Relaxed structures: F-43m GaP(110) on P4/nmm Bi2OS2(001)

3 cells of GaP(110) on 4 of Bi2OS2(001), with [001] along [110]; the film is strained by +2.8% and −3.1% in the plane and −0.4% along its normal. The learned potential PET-MAD placed the film on the substrate, for up to three pairs of terminations. DFT then relaxed up to 6 Å on each side of the interface, with the rest of the substrate held and the rest of the film rigid, and the same atoms of each slab alone.

The interface (32 Bi, 30 Ga, 16 O, 30 P and 32 S atoms), relaxed in r2SCAN+rVV10:
140
Lattice="3.9508 3.9508 0 -7.9017 7.9017 0 0 0 60.48" pbc="T T F"
S 0.004 1.98 7.885
S -3.947 5.93 7.885
S 0.004 5.93 7.885
S -3.947 9.881 7.885
Bi -1.984 3.952 8.228
Bi 1.967 3.952 8.228
Bi -5.934 7.903 8.228
Bi -1.984 7.903 8.228
S -1.975 3.952 10.714
S 1.976 3.952 10.714
S -5.926 7.903 10.714
S -1.975 7.903 10.714
Bi 0 1.975 12.048
Bi -3.951 5.926 12.048
Bi 0 5.926 12.048
Bi -3.951 9.877 12.048
O 0 0 13.303
O -1.975 1.975 13.303
O 1.975 1.975 13.303
O -3.951 3.951 13.303
O 0 3.951 13.303
O -5.926 5.926 13.303
O -1.975 5.926 13.303
O -3.951 7.902 13.303
Bi -1.975 3.951 14.558
Bi 1.975 3.951 14.558
Bi -5.926 7.902 14.558
Bi -1.975 7.902 14.558
S 0 1.975 15.91
S -3.951 5.926 15.91
S 0 5.926 15.91
S -3.951 9.877 15.91
Bi 0 1.975 18.413
Bi -3.951 5.926 18.413
Bi 0 5.926 18.413
Bi -3.951 9.877 18.413
S -1.975 3.951 18.775
S 1.975 3.951 18.775
S -5.926 7.902 18.775
S -1.975 7.902 18.775
S 0 1.975 21.752
S -3.951 5.926 21.752
S 0 5.926 21.752
S -3.951 9.877 21.752
Bi -1.975 3.951 22.114
Bi 1.975 3.951 22.114
Bi -5.926 7.902 22.114
Bi -1.975 7.902 22.114
S -1.975 3.951 24.617
S 1.975 3.951 24.617
S -5.926 7.902 24.617
S -1.975 7.902 24.617
Bi 0 1.975 25.968
Bi -3.951 5.926 25.968
Bi 0 5.926 25.968
Bi -3.951 9.877 25.968
O 0 0 27.224
O -1.975 1.975 27.224
O 1.975 1.975 27.224
O -3.951 3.951 27.224
O 0 3.951 27.224
O -5.926 5.926 27.224
O -1.975 5.926 27.224
O -3.951 7.902 27.224
Bi -1.975 3.951 28.478
Bi 1.975 3.951 28.478
Bi -5.926 7.902 28.478
Bi -1.975 7.902 28.478
S -3.91 5.809 29.897
S -3.949 9.823 29.852
S 0.031 2.093 30.001
S 0.096 6.075 30.153
Bi -0.475 3.908 31.863
Bi -4.155 4.345 32.017
Bi -3.364 8.946 32.184
Bi 3.662 3.883 32.774
S -5.375 7.424 32.795
S 1.437 6.113 33.211
S -2.207 5.815 33.26
S 1.178 2.66 33.479
P -1.164 8.884 35.101
P -2.189 2.656 35.233
Ga -5.413 7.216 35.183
Ga -2.8 4.944 35.27
P -7.652 7.828 35.366
Ga 0.094 2.234 35.453
P -4.338 8.372 37.013
Ga 0.615 5.527 37.064
P -1.697 5.818 37.132
Ga -2.008 8.124 37.104
Ga -4.662 10.673 37.169
P 0.987 3.246 37.277
P -2.367 2.523 39.009
Ga -2.669 4.834 39.032
P -4.993 5.14 39.027
Ga -5.28 7.458 38.995
P -7.599 7.759 39.033
Ga -0.065 2.171 39.072
P 0.941 3.165 40.941
Ga 0.624 5.484 40.941
P -1.693 5.799 40.941
Ga -2.009 8.118 40.941
P -4.327 8.433 40.941
Ga -4.643 10.752 40.941
Ga -0.034 2.192 42.855
P -2.352 2.506 42.855
Ga -2.668 4.826 42.855
P -4.985 5.14 42.855
Ga -5.302 7.459 42.855
P -7.619 7.774 42.855
P 0.941 3.165 44.769
Ga 0.624 5.484 44.769
P -1.693 5.799 44.769
Ga -2.009 8.118 44.769
P -4.327 8.433 44.769
Ga -4.643 10.752 44.769
Ga -0.034 2.192 46.683
P -2.352 2.506 46.684
Ga -2.668 4.826 46.683
P -4.985 5.14 46.684
Ga -5.302 7.459 46.683
P -7.619 7.774 46.684
P 0.925 3.145 48.611
Ga 0.617 5.471 48.572
P -1.709 5.779 48.611
Ga -2.017 8.105 48.572
P -4.343 8.413 48.611
Ga -4.651 10.739 48.572
P -2.348 2.504 50.494
P -4.981 5.138 50.494
P -7.615 7.771 50.494
Ga -0.03 2.187 50.582
Ga -2.664 4.821 50.582
Ga -5.298 7.455 50.582
Ga 0.354 5.208 51.998
Ga -2.28 7.842 51.998
Ga -4.914 10.476 51.998
P 0.838 3.058 52.613
P -1.796 5.691 52.613
P -4.43 8.325 52.613

The strained slab of F-43m GaP(110) alone (30 Ga and 30 P atoms), relaxed in r2SCAN+rVV10:
60
Lattice="3.9508 3.9508 0 -7.9017 7.9017 0 0 0 30.72" pbc="T T F"
P 1.494 6.355 6.561
P -1.14 8.989 6.559
P -3.773 11.623 6.559
Ga -0.307 1.921 7.175
Ga -2.941 4.555 7.176
Ga -5.574 7.189 7.176
Ga 0.626 5.484 8.592
Ga -2.007 8.118 8.591
Ga -4.641 10.752 8.591
P 0.942 3.167 8.679
P -1.692 5.801 8.68
P -4.326 8.434 8.68
Ga -0.045 2.185 10.6
P -2.37 2.492 10.562
Ga -2.678 4.817 10.602
P -5.002 5.126 10.562
Ga -5.312 7.451 10.601
P -7.638 7.761 10.562
P 0.938 3.17 12.489
Ga 0.622 5.489 12.489
P -1.696 5.804 12.489
Ga -2.012 8.123 12.489
P -4.329 8.438 12.489
Ga -4.646 10.757 12.489
Ga -0.037 2.197 14.404
P -2.354 2.512 14.404
Ga -2.671 4.831 14.404
P -4.988 5.146 14.404
Ga -5.304 7.465 14.404
P -7.622 7.779 14.404
P 0.938 3.17 16.318
Ga 0.622 5.489 16.318
P -1.696 5.804 16.318
Ga -2.012 8.123 16.318
P -4.329 8.438 16.318
Ga -4.646 10.757 16.318
Ga -0.037 2.197 18.232
P -2.354 2.512 18.232
Ga -2.671 4.831 18.232
P -4.988 5.146 18.232
Ga -5.304 7.465 18.232
P -7.622 7.779 18.232
Ga 0.615 5.477 20.12
Ga -2.019 8.111 20.12
Ga -4.653 10.744 20.12
P 0.922 3.151 20.159
P -1.711 5.784 20.159
P -4.345 8.418 20.159
P -2.35 2.509 22.042
P -4.984 5.143 22.042
P -7.618 7.777 22.042
Ga -0.032 2.192 22.13
Ga -2.666 4.826 22.13
Ga -5.3 7.46 22.13
Ga 0.351 5.213 23.546
Ga -2.283 7.847 23.546
Ga -4.917 10.481 23.546
P 0.835 3.063 24.161
P -1.799 5.697 24.161
P -4.433 8.331 24.161
